Relaxed surfaces of NaNiPt2O6 (C2/m)

Miller indices refer to the conventional cell with roughly a = 5.3 Å, b = 9.0 Å, c = 5.7 Å, beta = 109.0°. A slab's termination, or an adsorbate's site, needn't be the most stable one. Unless it was free, the lattice is the bulk crystal's, which may come from another functional.

A (001) slab (4 Na, 4 Ni, 24 O and 8 Pt atoms), relaxed in RPBE:
40
Lattice="5.3312 0 0 0.1903 9.342 0 0 0 26.4098" pbc="T T F"
Na 2.768 4.67 7.749
O 1.842 3.122 9.243
O 4.486 1.445 9.346
O 4.427 4.637 9.348
O 1.929 6.105 9.348
O 4.59 7.751 9.275
O 1.862 9.292 9.345
Ni 0.865 1.456 10.286
Pt 3.571 3.02 10.315
Pt 0.934 4.586 10.322
Ni 3.639 6.155 10.326
Pt 0.998 7.706 10.296
Pt 3.697 9.255 10.289
O 2.574 1.506 11.252
O 0.081 2.976 11.265
O 5.345 6.182 11.279
O 2.846 7.662 11.265
O 5.433 9.175 11.344
O 2.65 4.494 11.373
Na 1.747 2.948 13.205
Na 4.526 7.665 13.204
O 3.623 6.118 15.037
O 0.84 1.438 15.065
O 3.427 2.951 15.145
O 0.928 4.43 15.13
O 0.861 7.636 15.145
O 3.699 9.107 15.158
Pt 2.576 1.358 16.12
Pt 5.275 2.907 16.114
Ni 2.634 4.458 16.083
Pt 5.339 6.027 16.088
Pt 2.702 7.593 16.095
Ni 5.408 9.157 16.124
O 4.411 1.32 17.064
O 1.683 2.862 17.135
O 4.344 4.508 17.062
O 1.846 5.976 17.062
O 1.787 9.168 17.064
O 4.431 7.491 17.167
Na 3.505 5.943 18.66

A (001) slab with O added as an adsorbate (8 Na, 8 Ni, 49 O and 16 Pt atoms), relaxed in RPBE with the first 42 atoms held:
81
Lattice="-10.6625 0 0 5.141 -9.342 0 0 0 26.4098" pbc="T T F"
Na -8.085 -4.672 6.499
Na -2.754 -4.672 6.499
O -3.679 -6.22 7.993
O 1.652 -6.22 7.993
O -6.263 -1.591 8.025
O -0.932 -1.591 8.025
O -1.035 -7.897 8.096
O 4.296 -7.897 8.096
O -6.426 -4.705 8.098
O -1.094 -4.705 8.098
O -3.593 -3.237 8.098
O 1.738 -3.237 8.098
O -8.99 -0.05 8.095
O -3.659 -0.05 8.095
Ni -4.656 -7.886 9.036
Ni 0.675 -7.886 9.036
Pt -4.524 -1.636 9.046
Pt 0.808 -1.636 9.046
Pt -7.156 -0.087 9.039
Pt -1.825 -0.087 9.039
Pt -1.951 -6.322 9.065
Pt 3.381 -6.322 9.065
Pt -4.588 -4.756 9.072
Pt 0.743 -4.756 9.072
Ni -7.214 -3.187 9.076
Ni -1.882 -3.187 9.076
O -2.948 -7.836 10.002
O 2.383 -7.836 10.002
O -5.44 -6.366 10.015
O -0.109 -6.366 10.015
O -5.508 -3.16 10.029
O -0.177 -3.16 10.029
O -8.007 -1.68 10.015
O -2.676 -1.68 10.015
O -2.871 -4.848 10.123
O 2.46 -4.848 10.123
O -5.419 -0.167 10.094
O -0.088 -0.167 10.094
Na -3.775 -6.394 11.955
Na 1.557 -6.394 11.955
Na -6.327 -1.677 11.954
Na -0.995 -1.677 11.954
O -4.657 -7.903 13.773
O 0.709 -7.95 13.798
O -1.968 -6.525 13.774
O -7.22 -3.24 13.752
O 3.283 -6.404 13.902
O -4.551 -4.857 13.891
O 0.757 -4.943 13.886
O 0.634 -1.76 13.902
O -4.635 -1.701 13.94
O -7.16 -0.281 13.881
O -1.801 -0.308 13.93
O -2.033 -3.38 13.964
Pt -2.906 -8.017 14.805
Pt -0.208 -6.489 14.84
Pt -5.541 -6.431 14.838
Ni -2.847 -4.948 14.829
Ni 2.457 -4.899 14.849
Pt -5.529 -3.307 14.85
Pt -8.166 -1.782 14.829
Pt 2.428 -8.004 14.867
Pt -0.19 -3.373 14.875
Ni -5.429 -0.205 14.871
Ni -0.098 -0.217 14.872
Pt -2.829 -1.762 14.956
O -1.09 -8.072 15.777
O 4.275 -8.024 15.796
O -3.707 -6.414 15.761
O -1.155 -4.947 15.83
O -6.496 -4.842 15.805
O 1.652 -3.386 15.787
O -9.063 -0.185 15.784
O -3.697 -0.148 15.838
O 1.532 -6.509 15.879
O -6.457 -1.84 15.893
O -3.797 -3.3 16.022
O -1.074 -1.906 15.976
O -3.975 -3.171 17.456
Na -1.718 -3.495 17.626
Na -6.289 -3.361 17.678

A (001) slab with O added as an adsorbate (8 Na, 8 Ni, 49 O and 16 Pt atoms), relaxed in RPBE with the first 42 atoms held:
81
Lattice="-10.6625 0 0 5.141 -9.342 0 0 0 26.4098" pbc="T T F"
Na -8.085 -4.672 6.499
Na -2.754 -4.672 6.499
O -3.679 -6.22 7.993
O 1.652 -6.22 7.993
O -6.263 -1.591 8.025
O -0.932 -1.591 8.025
O -1.035 -7.897 8.096
O 4.296 -7.897 8.096
O -6.426 -4.705 8.098
O -1.094 -4.705 8.098
O -3.593 -3.237 8.098
O 1.738 -3.237 8.098
O -8.99 -0.05 8.095
O -3.659 -0.05 8.095
Ni -4.656 -7.886 9.036
Ni 0.675 -7.886 9.036
Pt -4.524 -1.636 9.046
Pt 0.808 -1.636 9.046
Pt -7.156 -0.087 9.039
Pt -1.825 -0.087 9.039
Pt -1.951 -6.322 9.065
Pt 3.381 -6.322 9.065
Pt -4.588 -4.756 9.072
Pt 0.743 -4.756 9.072
Ni -7.214 -3.187 9.076
Ni -1.882 -3.187 9.076
O -2.948 -7.836 10.002
O 2.383 -7.836 10.002
O -5.44 -6.366 10.015
O -0.109 -6.366 10.015
O -5.508 -3.16 10.029
O -0.177 -3.16 10.029
O -8.007 -1.68 10.015
O -2.676 -1.68 10.015
O -2.871 -4.848 10.123
O 2.46 -4.848 10.123
O -5.419 -0.167 10.094
O -0.088 -0.167 10.094
Na -3.775 -6.394 11.955
Na 1.557 -6.394 11.955
Na -6.327 -1.677 11.954
Na -0.995 -1.677 11.954
O 0.659 -7.904 13.805
O -7.233 -3.211 13.78
O -1.889 -3.207 13.776
O -4.666 -7.883 13.861
O -2.099 -6.391 13.897
O 3.257 -6.401 13.889
O -4.591 -4.911 13.885
O 0.751 -4.904 13.874
O -4.658 -1.7 13.896
O 0.673 -1.692 13.9
O -7.163 -0.218 13.911
O -1.813 -0.23 13.914
Ni 2.44 -4.872 14.824
Ni -2.855 -4.826 14.766
Pt -5.513 -3.307 14.835
Pt -0.178 -3.297 14.841
Pt -8.15 -1.743 14.846
Pt -2.932 -7.99 14.911
Pt 2.389 -7.983 14.869
Pt -5.593 -6.427 14.897
Pt -0.239 -6.43 14.85
Pt -2.806 -1.741 14.854
Ni -5.433 -0.184 14.872
Ni -0.115 -0.187 14.896
O -1.081 -8.024 15.817
O 4.208 -8.019 15.833
O -6.539 -4.816 15.808
O -1.173 -4.824 15.78
O -3.662 -3.362 15.79
O 1.655 -3.348 15.807
O -9.057 -0.182 15.837
O -3.725 -0.168 15.812
O 1.5 -6.473 15.871
O -6.421 -1.846 15.912
O -1.08 -1.836 15.898
O -3.798 -6.396 15.963
O -3.826 -6.383 17.356
Na -7.372 -3.382 17.441
Na -2.555 -4.449 17.597

A (001) slab (8 Na, 8 Ni, 48 O and 16 Pt atoms), relaxed in RPBE with the first 42 atoms held:
80
Lattice="-10.6625 0 0 5.141 -9.342 0 0 0 26.4098" pbc="T T F"
Na -8.085 -4.672 6.499
Na -2.754 -4.672 6.499
O -3.679 -6.22 7.993
O 1.652 -6.22 7.993
O -6.263 -1.591 8.025
O -0.932 -1.591 8.025
O -1.035 -7.897 8.096
O 4.296 -7.897 8.096
O -6.426 -4.705 8.098
O -1.094 -4.705 8.098
O -3.593 -3.237 8.098
O 1.738 -3.237 8.098
O -8.99 -0.05 8.095
O -3.659 -0.05 8.095
Ni -4.656 -7.886 9.036
Ni 0.675 -7.886 9.036
Pt -4.524 -1.636 9.046
Pt 0.808 -1.636 9.046
Pt -7.156 -0.087 9.039
Pt -1.825 -0.087 9.039
Pt -1.951 -6.322 9.065
Pt 3.381 -6.322 9.065
Pt -4.588 -4.756 9.072
Pt 0.743 -4.756 9.072
Ni -7.214 -3.187 9.076
Ni -1.882 -3.187 9.076
O -2.948 -7.836 10.002
O 2.383 -7.836 10.002
O -5.44 -6.366 10.015
O -0.109 -6.366 10.015
O -5.508 -3.16 10.029
O -0.177 -3.16 10.029
O -8.007 -1.68 10.015
O -2.676 -1.68 10.015
O -2.871 -4.848 10.123
O 2.46 -4.848 10.123
O -5.419 -0.167 10.094
O -0.088 -0.167 10.094
Na -3.775 -6.394 11.955
Na 1.557 -6.394 11.955
Na -6.327 -1.677 11.954
Na -0.995 -1.677 11.954
O -4.677 -7.885 13.785
O 0.681 -7.926 13.806
O -2.01 -6.505 13.788
O -7.241 -3.228 13.78
O 3.257 -6.39 13.897
O 0.729 -4.923 13.876
O -4.571 -4.844 13.89
O -2.009 -3.317 13.894
O -4.669 -1.687 13.922
O 0.629 -1.736 13.901
O -7.176 -0.257 13.894
O -1.812 -0.258 13.918
Pt -2.93 -7.99 14.822
Pt -0.238 -6.463 14.839
Pt -5.563 -6.415 14.843
Ni -2.889 -4.887 14.823
Ni 2.442 -4.887 14.829
Pt -8.177 -1.756 14.835
Pt 2.403 -7.985 14.87
Pt -5.528 -3.292 14.864
Pt -0.21 -3.346 14.859
Pt -2.844 -1.75 14.898
Ni -5.449 -0.188 14.873
Ni -0.119 -0.191 14.871
O -1.109 -8.045 15.789
O 4.248 -8.004 15.802
O -3.746 -6.405 15.786
O -1.208 -4.908 15.804
O -6.511 -4.83 15.811
O 1.632 -3.374 15.8
O -9.086 -0.167 15.797
O -3.72 -0.152 15.824
O 1.505 -6.481 15.884
O -3.773 -3.246 15.938
O -6.465 -1.832 15.92
O -1.107 -1.884 15.954
Na -2.063 -3.462 17.42
Na -7.363 -3.397 17.411

A (001) slab with O2H added as an adsorbate (1 H, 8 Na, 8 Ni, 50 O and 16 Pt atoms, net moment 1 μB), relaxed in RPBE with the first 42 atoms held:
83
Lattice="-10.6625 0 0 5.141 -9.342 0 0 0 26.4098" pbc="T T F"
Na -8.085 -4.672 6.499
Na -2.754 -4.672 6.499
O -3.679 -6.22 7.993
O 1.652 -6.22 7.993
O -6.263 -1.591 8.025
O -0.932 -1.591 8.025
O -1.035 -7.897 8.096
O 4.296 -7.897 8.096
O -6.426 -4.705 8.098
O -1.094 -4.705 8.098
O -3.593 -3.237 8.098
O 1.738 -3.237 8.098
O -8.99 -0.05 8.095
O -3.659 -0.05 8.095
Ni -4.656 -7.886 9.036
Ni 0.675 -7.886 9.036
Pt -4.524 -1.636 9.046
Pt 0.808 -1.636 9.046
Pt -7.156 -0.087 9.039
Pt -1.825 -0.087 9.039
Pt -1.951 -6.322 9.065
Pt 3.381 -6.322 9.065
Pt -4.588 -4.756 9.072
Pt 0.743 -4.756 9.072
Ni -7.214 -3.187 9.076
Ni -1.882 -3.187 9.076
O -2.948 -7.836 10.002
O 2.383 -7.836 10.002
O -5.44 -6.366 10.015
O -0.109 -6.366 10.015
O -5.508 -3.16 10.029
O -0.177 -3.16 10.029
O -8.007 -1.68 10.015
O -2.676 -1.68 10.015
O -2.871 -4.848 10.123
O 2.46 -4.848 10.123
O -5.419 -0.167 10.094
O -0.088 -0.167 10.094
Na -3.775 -6.394 11.955
Na 1.557 -6.394 11.955
Na -6.327 -1.677 11.954
Na -0.995 -1.677 11.954
O -4.67 -7.937 13.826
O 0.661 -7.908 13.794
O -7.296 -3.322 13.84
O -1.91 -3.241 13.771
O -2.084 -6.433 13.892
O 3.258 -6.383 13.886
O -4.585 -4.943 13.851
O 0.737 -4.911 13.865
O -4.68 -1.72 13.867
O 0.673 -1.721 13.924
O -7.163 -0.275 13.937
O -1.818 -0.243 13.91
Pt -0.243 -6.446 14.845
Ni -2.882 -4.897 14.802
Ni 2.442 -4.89 14.848
Pt -5.52 -3.346 14.808
Pt -0.193 -3.334 14.841
Pt -2.826 -1.764 14.822
Pt -2.938 -8.016 14.885
Pt 2.395 -7.991 14.852
Pt -5.572 -6.454 14.856
Pt -8.16 -1.795 14.892
Ni -5.446 -0.21 14.87
Ni -0.112 -0.208 14.893
O -1.091 -8.037 15.808
O 4.221 -8.033 15.811
O 1.528 -6.433 15.825
O -6.489 -4.862 15.806
O -1.196 -4.854 15.789
O -3.691 -3.372 15.752
O 1.631 -3.412 15.819
O -9.054 -0.2 15.833
O -3.733 -0.18 15.786
O -3.83 -6.489 15.89
O -6.407 -1.905 15.919
O -1.12 -1.884 15.911
Na -2.111 -3.503 17.571
H -4.174 -5.904 17.748
Na -6.124 -3.565 17.79
O -4.679 -5.469 18.488
O -4.013 -4.246 18.755

A (001) slab (8 Na, 8 Ni, 48 O and 16 Pt atoms), relaxed in RPBE with the first 42 atoms held:
80
Lattice="-10.6625 0 0 5.141 -9.342 0 0 0 26.4098" pbc="T T F"
Na -8.085 -4.672 6.499
Na -2.754 -4.672 6.499
O -3.679 -6.22 7.993
O 1.652 -6.22 7.993
O -6.263 -1.591 8.025
O -0.932 -1.591 8.025
O -1.035 -7.897 8.096
O 4.296 -7.897 8.096
O -6.426 -4.705 8.098
O -1.094 -4.705 8.098
O -3.593 -3.237 8.098
O 1.738 -3.237 8.098
O -8.99 -0.05 8.095
O -3.659 -0.05 8.095
Ni -4.656 -7.886 9.036
Ni 0.675 -7.886 9.036
Pt -4.524 -1.636 9.046
Pt 0.808 -1.636 9.046
Pt -7.156 -0.087 9.039
Pt -1.825 -0.087 9.039
Pt -1.951 -6.322 9.065
Pt 3.381 -6.322 9.065
Pt -4.588 -4.756 9.072
Pt 0.743 -4.756 9.072
Ni -7.214 -3.187 9.076
Ni -1.882 -3.187 9.076
O -2.948 -7.836 10.002
O 2.383 -7.836 10.002
O -5.44 -6.366 10.015
O -0.109 -6.366 10.015
O -5.508 -3.16 10.029
O -0.177 -3.16 10.029
O -8.007 -1.68 10.015
O -2.676 -1.68 10.015
O -2.871 -4.848 10.123
O 2.46 -4.848 10.123
O -5.419 -0.167 10.094
O -0.088 -0.167 10.094
Na -3.775 -6.394 11.955
Na 1.557 -6.394 11.955
Na -6.327 -1.677 11.954
Na -0.995 -1.677 11.954
O -4.702 -7.899 13.817
O 0.628 -7.9 13.819
O -7.251 -3.219 13.788
O -1.919 -3.222 13.791
O -2.115 -6.384 13.9
O 3.215 -6.39 13.897
O -4.616 -4.909 13.881
O 0.721 -4.908 13.885
O -4.681 -1.704 13.896
O 0.649 -1.702 13.896
O -7.174 -0.23 13.909
O -1.844 -0.233 13.908
Ni -2.909 -4.88 14.837
Ni 2.423 -4.88 14.836
Pt -5.536 -3.312 14.84
Pt -0.203 -3.312 14.842
Pt -8.172 -1.744 14.845
Pt -2.841 -1.746 14.846
Pt -2.967 -7.98 14.873
Pt 2.364 -7.981 14.873
Pt -5.599 -6.432 14.865
Pt -0.267 -6.431 14.868
Ni -5.467 -0.182 14.876
Ni -0.136 -0.182 14.875
O -1.133 -8.018 15.817
O 4.199 -8.02 15.816
O -6.535 -4.831 15.812
O -1.196 -4.83 15.817
O -3.698 -3.364 15.814
O 1.634 -3.359 15.815
O -9.088 -0.17 15.814
O -3.756 -0.172 15.815
O -3.861 -6.477 15.888
O 1.472 -6.48 15.89
O -6.444 -1.846 15.918
O -1.113 -1.847 15.92
Na -7.378 -3.389 17.412
Na -2.04 -3.395 17.415
